Relaxed structures: Pnma NiSi(001) on P41212 MgAs4(100)

10 cells of NiSi(001) on 2 of MgAs4(100), with [2-10] along [010]; the film is strained by +1.0% and −0.4% in the plane and −0.3% along its normal. The learned potential PET-MAD placed the film on the substrate, for up to three pairs of terminations. DFT then relaxed up to 6 Å on each side of the interface, with the rest of the substrate held and the rest of the film rigid, and the same atoms of each slab alone.

The interface (As144Mg36Ni100Si100), relaxed in r2SCAN+rVV10:
380
Lattice="-10.801 0 0 -5.4005 -15.8457 0 0 0 53.76" pbc="T T F"
As -13.469 -13.335 7.334
As -8.069 -13.335 7.334
Mg -11.98 -15.441 7.413
Mg -6.579 -15.441 7.413
As -7.58 -1.991 7.823
As -2.18 -1.991 7.823
As -14.997 -14.845 8.372
As -9.597 -14.845 8.372
As -11.202 -3.263 8.902
As -5.802 -3.263 8.902
Mg -12.536 -12.036 9.437
Mg -7.136 -12.036 9.437
As -8.399 -0.723 9.726
As -2.998 -0.723 9.726
As -10.861 -13.893 10.212
As -5.461 -13.893 10.212
As -7.161 -4.624 10.388
As -1.76 -4.624 10.388
As -11.331 -9.862 10.504
As -5.93 -9.862 10.504
As -10.203 -1.982 10.726
As -4.802 -1.982 10.726
As -14.494 -12.624 11.172
As -9.093 -12.624 11.172
As -10.765 -5.875 11.169
As -5.365 -5.875 11.169
As -13.175 -8.65 11.549
As -7.775 -8.65 11.549
Mg -6.434 -0.062 11.701
Mg -1.033 -0.062 11.701
Mg -9.114 -3.938 12.249
Mg -3.714 -3.938 12.249
As -10.506 -11.085 12.43
As -5.106 -11.085 12.43
As -13.354 -13.896 12.869
As -7.954 -13.896 12.869
As -11.749 -7.168 12.956
As -6.348 -7.168 12.956
As -7.545 -1.983 13.231
As -2.144 -1.983 13.231
As -14.039 -9.904 13.463
As -8.639 -9.904 13.463
As -15.256 -15.1 13.7
As -9.855 -15.1 13.7
As -8.224 -5.942 13.877
As -2.824 -5.942 13.877
As -11.162 -3.215 14.285
As -5.761 -3.215 14.285
Mg -12.435 -11.884 14.405
Mg -7.035 -11.884 14.405
Mg -9.735 -7.923 14.973
Mg -4.334 -7.923 14.973
As -8.461 -0.746 15.094
As -3.061 -0.746 15.094
As -10.925 -13.865 15.501
As -5.524 -13.865 15.501
As -7.155 -4.708 15.679
As -1.754 -4.708 15.679
As -11.339 -9.903 15.916
As -5.939 -9.903 15.916
As -10.263 -1.98 16.163
As -4.862 -1.98 16.163
As -14.447 -12.63 16.4
As -9.047 -12.63 16.4
As -10.677 -5.942 16.578
As -5.277 -5.942 16.578
As -13.141 -8.669 16.985
As -7.74 -8.669 16.985
Mg -6.467 0 17.106
Mg -1.066 0 17.106
Mg -9.167 -3.961 17.674
Mg -3.766 -3.961 17.674
As -10.441 -11.138 17.794
As -5.04 -11.138 17.794
As -13.378 -13.865 18.202
As -7.977 -13.865 18.202
As -11.747 -7.177 18.379
As -6.346 -7.177 18.379
As -7.563 -1.981 18.616
As -2.162 -1.981 18.616
As -14.039 -9.904 18.863
As -8.639 -9.904 18.863
As -15.256 -15.1 19.1
As -9.855 -15.1 19.1
As -8.224 -5.942 19.278
As -2.824 -5.942 19.278
As -11.162 -3.215 19.686
As -5.761 -3.215 19.686
Mg -12.435 -11.884 19.806
Mg -7.035 -11.884 19.806
Mg -9.735 -7.923 20.374
Mg -4.334 -7.923 20.374
As -8.461 -0.746 20.494
As -3.061 -0.746 20.494
As -10.925 -13.865 20.902
As -5.524 -13.865 20.902
As -7.155 -4.708 21.079
As -1.754 -4.708 21.079
As -11.339 -9.903 21.316
As -5.939 -9.903 21.316
As -10.263 -1.98 21.564
As -4.862 -1.98 21.564
As -14.447 -12.63 21.801
As -9.047 -12.63 21.801
As -10.677 -5.942 21.978
As -5.277 -5.942 21.978
As -13.141 -8.669 22.386
As -7.74 -8.669 22.386
Mg -6.467 0 22.506
Mg -1.066 0 22.506
Mg -9.167 -3.961 23.074
Mg -3.766 -3.961 23.074
As -10.441 -11.138 23.194
As -5.04 -11.138 23.194
As -13.378 -13.865 23.602
As -7.977 -13.865 23.602
As -11.747 -7.177 23.78
As -6.346 -7.177 23.78
As -7.563 -1.981 24.017
As -2.162 -1.981 24.017
As -14.039 -9.904 24.264
As -8.639 -9.904 24.264
As -15.256 -15.1 24.501
As -9.855 -15.1 24.501
As -8.224 -5.942 24.678
As -2.824 -5.942 24.678
As -11.162 -3.215 25.086
As -5.761 -3.215 25.086
Mg -12.435 -11.884 25.206
Mg -7.035 -11.884 25.206
Mg -9.735 -7.923 25.774
Mg -4.334 -7.923 25.774
As -8.461 -0.746 25.895
As -3.061 -0.746 25.895
As -10.925 -13.865 26.302
As -5.524 -13.865 26.302
As -7.155 -4.708 26.48
As -1.754 -4.708 26.48
As -5.887 -9.968 26.681
As -11.339 -9.914 26.829
As -4.909 -1.922 26.945
As -10.307 -1.921 26.969
As -14.429 -12.615 27.157
As -5.246 -5.923 27.296
As -10.697 -5.938 27.449
As -9.081 -12.749 27.473
As -7.82 -8.857 27.634
Mg -12.025 -15.822 27.802
As -13.226 -8.725 27.832
Mg -6.577 -15.632 28.027
Mg -9.143 -3.856 28.43
Mg -3.756 -3.819 28.355
As -5.055 -11.222 28.603
As -10.483 -11.175 28.749
As -6.454 -7.276 28.864
As -13.372 -13.751 29.042
As -11.841 -7.198 29.201
As -8.075 -13.679 29.516
As -2.379 -1.627 29.546
As -8.427 -10.131 29.625
As -7.599 -1.792 29.639
As -14 -10.051 29.708
As -15.328 -14.752 29.887
As -8.257 -6.07 29.899
As -2.798 -5.673 29.977
As -5.822 -3.251 30.298
As -11.11 -2.618 30.257
Mg -4.781 -8.204 30.707
Mg -9.597 -8.241 30.993
As -9.883 -14.301 31.094
As -6.495 -5.364 31.42
As -8.596 -0.172 31.422
As -12.077 -4.47 31.486
As -3.411 -0.67 31.605
As -10.332 -5.99 32.222
As -4.609 -2.715 32.355
As -10.078 -1.843 32.434
Mg -3.747 -5.223 32.503
Mg -8.554 -4.028 32.62
As -3.021 -7.903 32.789
Si -5.455 -8.52 33.352
Si -9.4 -13.446 33.499
Si -13.671 -14.74 33.646
Si -9.873 -9.985 33.627
Si -2.446 -0.452 33.795
Si -11.678 -7.064 33.924
Si -6.367 -5.437 33.916
Si -1.536 -3.794 33.961
Si -4.425 -11.617 34.129
Ni -13.205 -12.654 34.301
Ni -8.277 -11.513 34.309
Ni -9.484 -7.912 34.345
Ni -0.642 -1.73 34.338
Ni -7.377 -14.14 34.413
Ni -3.44 -9.561 34.398
Ni -4.414 -6.625 34.446
Ni -5.638 -3.237 34.387
Ni -10.415 -5.121 34.465
Ni -6.618 -0.223 34.468
Si -7.722 -2.15 34.567
Ni -10.741 -11.782 34.761
Ni -15.414 -13.746 34.878
Ni -5.893 -10.138 34.926
Ni -11.635 -9.067 34.948
Ni -6.798 -7.445 34.939
Ni -9.173 -0.531 34.944
Ni -9.556 -15.298 34.968
Ni -3.083 -2.368 34.983
Si -11.44 -13.951 35.066
Ni -2.091 -5.629 35.133
Ni -7.945 -4.229 35.124
Si -6.522 -12.369 35.385
Si -7.982 -9.394 35.41
Si -5.855 -15.549 35.495
Si -4.095 -4.532 35.533
Si -10.015 -3.075 35.52
Si -12.788 -10.895 35.579
Si -8.81 -6.265 35.623
Si -5.138 -1.428 35.641
Si -2.916 -7.803 35.682
Si -9.16 -11.523 36.415
Si -8.067 -14.606 36.534
Si -13.895 -13.078 36.456
Si -4.258 -9.861 36.536
Si -10.164 -8.359 36.51
Si -5.281 -6.785 36.543
Si -1.479 -1.944 36.504
Si -11.252 -5.16 36.603
Si -6.345 -3.575 36.592
Si -7.506 -0.325 36.55
Ni -10.124 -13.548 37.021
Ni -8.421 -2.446 37.047
Ni -14.945 -15.079 37.109
Ni -5.15 -11.963 37.086
Ni -11.144 -10.424 37.101
Ni -6.317 -8.816 37.103
Ni -12.168 -7.242 37.144
Ni -7.307 -5.684 37.146
Ni -2.513 -3.993 37.113
Ni -3.555 -0.86 37.125
Ni -7.661 -12.711 37.736
Ni -8.705 -9.667 37.709
Ni -1.147 -0.053 37.747
Ni -12.507 -14.332 37.783
Ni -13.566 -11.193 37.773
Ni -3.812 -8.012 37.842
Ni -9.757 -6.465 37.794
Ni -4.901 -4.875 37.78
Ni -10.845 -3.239 37.764
Ni -6.006 -1.645 37.802
Si -10.439 -15.4 38.334
Si -6.63 -10.693 38.349
Si -2.841 -5.911 38.348
Si -8.793 -4.351 38.341
Si -9.878 -1.153 38.332
Si -5.588 -13.814 38.352
Si -11.499 -12.294 38.356
Si -12.568 -9.127 38.371
Si -7.719 -7.56 38.37
Si -3.949 -2.746 38.365
Si -14.078 -14.868 39.29
Si -9.217 -13.284 39.29
Si -4.357 -11.699 39.29
Si -10.297 -10.114 39.29
Si -5.437 -8.53 39.29
Si -11.377 -6.945 39.29
Si -6.517 -5.361 39.29
Si -1.656 -3.776 39.29
Si -7.597 -2.192 39.29
Si -2.736 -0.607 39.29
Ni -7.155 -14.374 39.87
Ni -13.095 -12.789 39.87
Ni -8.235 -11.205 39.87
Ni -3.374 -9.62 39.87
Ni -9.315 -8.035 39.87
Ni -4.454 -6.451 39.87
Ni -10.395 -4.866 39.87
Ni -5.534 -3.282 39.87
Ni -0.674 -1.697 39.87
Ni -6.614 -0.113 39.87
Ni -9.586 -15.167 40.551
Ni -4.725 -13.582 40.551
Ni -10.666 -11.998 40.551
Ni -5.805 -10.413 40.551
Ni -11.746 -8.829 40.551
Ni -6.885 -7.244 40.551
Ni -2.025 -5.659 40.551
Ni -7.965 -4.075 40.551
Ni -3.105 -2.49 40.551
Ni -9.046 -0.906 40.551
Si -5.708 -15.66 41.13
Si -11.649 -14.076 41.13
Si -6.788 -12.491 41.13
Si -12.729 -10.906 41.13
Si -7.868 -9.322 41.13
Si -3.008 -7.737 41.13
Si -8.948 -6.153 41.13
Si -4.088 -4.568 41.13
Si -10.028 -2.983 41.13
Si -5.168 -1.399 41.13
Si -7.988 -14.641 42.054
Si -13.929 -13.056 42.054
Si -9.068 -11.471 42.054
Si -4.208 -9.887 42.054
Si -10.148 -8.302 42.054
Si -5.288 -6.718 42.054
Si -11.228 -5.133 42.054
Si -6.368 -3.549 42.054
Si -1.508 -1.964 42.054
Si -7.448 -0.38 42.054
Ni -14.907 -15.132 42.638
Ni -10.046 -13.548 42.638
Ni -5.186 -11.963 42.638
Ni -11.126 -10.379 42.638
Ni -6.266 -8.794 42.638
Ni -12.207 -7.209 42.638
Ni -7.346 -5.625 42.638
Ni -2.486 -4.04 42.638
Ni -8.426 -2.456 42.638
Ni -3.566 -0.871 42.638
Ni -12.497 -14.347 43.302
Ni -7.636 -12.763 43.302
Ni -13.577 -11.178 43.302
Ni -8.716 -9.594 43.302
Ni -3.856 -8.009 43.302
Ni -9.796 -6.424 43.302
Ni -4.936 -4.84 43.302
Ni -10.877 -3.255 43.302
Ni -6.016 -1.671 43.302
Ni -1.156 -0.086 43.302
Si -10.449 -15.441 43.837
Si -5.589 -13.857 43.837
Si -11.529 -12.272 43.837
Si -6.669 -10.687 43.837
Si -12.609 -9.103 43.837
Si -7.749 -7.518 43.837
Si -2.888 -5.934 43.837
Si -8.829 -4.349 43.837
Si -3.969 -2.765 43.837
Si -9.909 -1.18 43.837
Si -14.087 -14.87 44.872
Si -9.227 -13.285 44.872
Si -4.366 -11.7 44.872
Si -10.307 -10.116 44.872
Si -5.447 -8.531 44.872
Si -11.387 -6.947 44.872
Si -6.527 -5.362 44.872
Si -1.666 -3.778 44.872
Si -7.607 -2.193 44.872
Si -2.746 -0.608 44.872
Ni -7.208 -14.389 45.332
Ni -13.148 -12.804 45.332
Ni -8.288 -11.22 45.332
Ni -3.427 -9.635 45.332
Ni -9.368 -8.05 45.332
Ni -4.507 -6.466 45.332
Ni -10.448 -4.881 45.332
Ni -5.588 -3.297 45.332
Ni -0.727 -1.712 45.332
Ni -6.668 -0.128 45.332
Ni -9.683 -15.193 45.994
Ni -4.822 -13.609 45.994
Ni -10.763 -12.024 45.994
Ni -5.903 -10.44 45.994
Ni -11.843 -8.855 45.994
Ni -6.983 -7.271 45.994
Ni -2.122 -5.686 45.994
Ni -8.063 -4.101 45.994
Ni -3.202 -2.517 45.994
Ni -9.143 -0.932 45.994
Si -5.693 -15.658 46.383
Si -11.633 -14.073 46.383
Si -6.773 -12.488 46.383
Si -12.713 -10.904 46.383
Si -7.853 -9.319 46.383
Si -2.993 -7.735 46.383
Si -8.933 -6.15 46.383
Si -4.073 -4.566 46.383
Si -10.013 -2.981 46.383
Si -5.153 -1.396 46.383
